Relaxed structures from a DFT study of interstitial H next to interstitial O in La2O3 (P-3m1)

They can include metastable forms and reference structures, such as a clean host or a free molecule. Learned potentials proposed many of the starting structures, and made any amorphous part.

A periodic cell (HLa48O73, charge +1), relaxed in r2SCAN:
122
Lattice="0 13.632 0 11.8057 -6.816 0 0 -6.816 -12.2535" pbc="T T T"
O 11.757 -11.374 -11.379
O 1.927 -1.148 -11.358
O 0.006 2.274 -11.367
O 7.764 2.26 -11.367
O 1.945 5.711 -11.355
O 9.825 -7.96 -11.334
O 5.901 -7.926 -11.315
O 3.921 -4.556 -11.349
O 7.889 -4.561 -11.329
O 5.915 -1.213 -11.287
O 9.863 -1.127 -11.337
O 3.884 2.355 -11.324
La 7.847 -9.08 -10.662
La 11.774 -9.11 -10.685
La 1.929 -5.663 -10.698
La 5.904 -5.656 -10.681
La 9.859 -5.692 -10.686
La 3.88 -2.298 -10.659
La 1.95 1.121 -10.702
La 5.804 1.102 -10.721
La 9.788 1.142 -10.711
La 0.018 4.548 -10.684
La 7.928 -2.297 -10.638
La 3.918 4.612 -10.643
O 3.914 0.007 -9.254
O 9.82 -10.265 -9.228
O 3.91 -6.816 -9.156
O 7.88 -6.826 -9.161
O 1.968 -3.426 -9.228
O 5.908 -3.448 -9.159
O 9.859 -3.387 -9.194
O 0.019 0.008 -9.209
O 7.882 -0.006 -9.182
O 1.933 3.445 -9.164
O 5.87 3.402 -9.168
O 0.007 6.835 -9.17
La 9.847 -7.953 -7.714
La 3.932 -4.552 -7.695
La 7.888 -4.555 -7.701
La 5.918 -1.171 -7.696
La 1.96 -1.127 -7.69
La 9.858 -1.132 -7.676
La 7.852 2.213 -7.727
La 0.048 2.312 -7.708
La 3.948 2.274 -7.706
La 11.787 2.259 -7.703
La 1.98 5.705 -7.665
La 5.912 5.667 -7.687
O 9.883 -5.66 -7.065
O 0.017 -2.284 -7.069
O 7.876 4.498 -7.071
O 5.911 -5.682 -7.043
O 3.929 -2.276 -7.044
O 7.887 -2.287 -7.029
O 1.987 1.135 -7.036
O 5.88 1.094 -7.046
O 9.84 1.128 -7.021
O 3.94 4.535 -7.015
O 0.024 4.578 -6.997
O 1.955 7.976 -7.005
O 9.885 -7.975 -5.33
O 7.854 2.19 -5.275
O 0.07 2.316 -5.259
O 3.94 -4.552 -5.227
O 7.893 -4.56 -5.23
O 5.912 -1.167 -5.242
O 1.966 -1.132 -5.241
O 9.845 -1.143 -5.223
O 3.959 2.264 -5.245
O 11.794 2.283 -5.238
O 2.021 5.719 -5.188
O 5.92 5.676 -5.233
La 5.92 -5.654 -4.653
La 9.939 -5.649 -4.666
La 7.895 4.444 -4.673
La 11.798 -9.077 -4.6
La 3.933 -2.266 -4.586
La 7.895 -2.282 -4.573
La 1.992 1.14 -4.583
La 5.899 1.09 -4.586
La 9.839 1.123 -4.576
La 3.96 4.492 -4.595
La 0.034 4.574 -4.563
La 1.924 7.998 -4.59
O 8.374 6.52 -3.444
O 9.82 -3.387 -3.054
O 0.003 0.016 -3.072
O 3.935 0.016 -3.072
O 1.981 3.423 -3.072
O 9.833 3.372 -3.087
O 0.004 6.819 -3.066
O 3.907 6.785 -3.097
O 5.876 -3.363 -3.001
O 7.863 -0.007 -3.039
O 5.916 3.404 -3.028
O 1.996 10.244 -3.049
O 7.27 7.064 -2.666
H 4.456 7.11 -2.364
La 11.742 -4.552 -1.566
La 1.943 -1.087 -1.559
La 11.801 2.262 -1.556
La 7.778 -4.473 -1.493
La 5.905 -1.09 -1.537
La 9.815 -1.142 -1.545
La 7.894 2.237 -1.547
La 3.906 2.255 -1.545
La 1.897 5.646 -1.518
La 9.886 5.662 -1.523
La 3.855 9.283 -1.478
La 5.935 5.458 -1.393
O 9.759 -5.676 -0.916
O 11.772 -2.286 -0.888
O 9.854 1.121 -0.884
O 1.931 1.161 -0.903
O 5.902 1.165 -0.877
O 3.873 4.526 -0.86
O 1.98 7.943 -0.915
O 5.645 7.852 -0.926
O 0.018 11.352 -0.901
O 3.921 -2.162 -0.84
O 7.849 -2.231 -0.844
O 7.939 4.499 -0.839

A periodic cell (HLa48O73, charge -1), relaxed in r2SCAN:
122
Lattice="0 13.632 0 11.8057 -6.816 0 0 -6.816 -12.2535" pbc="T T T"
O 11.802 -11.375 -11.387
O 9.835 -7.97 -11.393
O 1.936 -1.158 -11.356
O 9.87 -1.158 -11.356
O 0.004 2.257 -11.387
O 1.971 5.662 -11.393
O 3.904 -4.544 -11.321
O 7.902 -4.544 -11.322
O 3.909 2.266 -11.266
O 7.897 2.266 -11.266
O 5.903 -7.886 -11.244
O 5.903 -1.213 -11.187
La 7.87 -9.077 -10.682
La 11.783 -9.121 -10.714
La 1.958 -5.704 -10.703
La 9.848 -5.704 -10.703
La 3.894 -2.285 -10.667
La 7.911 -2.285 -10.667
La 1.942 1.108 -10.678
La 9.864 1.108 -10.678
La 0.023 4.511 -10.714
La 3.935 4.555 -10.682
La 5.903 -5.612 -10.637
La 5.903 1.115 -10.583
O 9.901 -10.206 -9.189
O 3.838 -6.816 -9.19
O 7.968 -6.816 -9.19
O 11.789 -6.816 -9.189
O 5.903 -3.484 -9.167
O 1.905 -3.425 -9.19
O 9.901 -3.425 -9.19
O 3.837 0 -9.19
O 7.968 0 -9.19
O 1.905 3.426 -9.189
O 5.903 3.485 -9.212
O 0.017 6.816 -9.189
La 5.903 -1.115 -7.796
La 9.848 -7.928 -7.676
La 3.935 -4.554 -7.698
La 7.87 -4.554 -7.698
La 11.783 -4.511 -7.666
La 1.942 -1.107 -7.701
La 9.864 -1.107 -7.701
La 3.894 2.285 -7.713
La 7.911 2.285 -7.713
La 5.903 5.613 -7.742
La 1.958 5.704 -7.676
La 0.023 9.121 -7.666
O 5.903 1.213 -7.192
O 5.903 -5.746 -7.135
O 3.909 -2.265 -7.113
O 7.897 -2.265 -7.113
O 3.904 4.545 -7.058
O 7.902 4.545 -7.058
O 9.835 -5.661 -6.986
O 0.004 -2.257 -6.992
O 11.802 -2.257 -6.992
O 1.936 1.159 -7.023
O 9.87 1.159 -7.023
O 1.971 7.971 -6.986
O 5.903 -0.989 -5.534
O 3.981 -4.517 -5.264
O 7.825 -4.517 -5.264
O 3.935 2.267 -5.284
O 7.871 2.267 -5.284
O 5.903 5.555 -5.313
O 9.843 -7.936 -5.225
O 11.786 -4.519 -5.195
O 1.956 -1.093 -5.247
O 9.85 -1.093 -5.247
O 1.963 5.696 -5.225
O 0.02 9.113 -5.195
La 5.903 -5.829 -4.671
La 3.946 -2.201 -4.679
La 7.86 -2.201 -4.678
La 9.803 -5.65 -4.556
La 0.005 -2.242 -4.561
La 11.8 -2.242 -4.561
La 1.962 1.163 -4.566
La 5.903 1.151 -4.641
La 9.844 1.163 -4.566
La 3.921 4.53 -4.577
La 7.884 4.53 -4.577
La 2.002 7.982 -4.556
O 5.903 -2.281 -3.339
H 5.903 -3.407 -3.063
O 9.807 -3.408 -3.063
O 0 0 -3.063
O 3.909 0.121 -3.06
O 7.897 0.121 -3.06
O 1.998 3.408 -3.063
O 5.903 3.408 -3.063
O 9.807 3.408 -3.063
O 3.908 6.695 -3.066
O 7.898 6.695 -3.066
O 0 6.816 -3.063
O 1.999 10.224 -3.063
O 5.903 -4.537 -2.786
La 11.8 -4.573 -1.565
La 2.002 -1.165 -1.569
La 9.803 -1.165 -1.569
La 1.962 5.654 -1.559
La 9.844 5.654 -1.559
La 0.005 9.059 -1.565
La 5.903 -0.986 -1.454
La 3.922 2.286 -1.549
La 7.884 2.286 -1.549
La 5.903 5.665 -1.484
La 7.86 -4.615 -1.447
La 3.946 9.017 -1.447
O 9.85 -5.722 -0.879
O 3.981 -2.299 -0.861
O 7.825 -2.299 -0.861
O 11.786 -2.297 -0.931
O 1.963 1.12 -0.901
O 9.843 1.12 -0.901
O 1.956 7.91 -0.879
O 0.02 11.335 -0.931
O 5.903 1.261 -0.813
O 3.935 4.549 -0.842
O 7.871 4.549 -0.842
O 5.903 7.805 -0.591
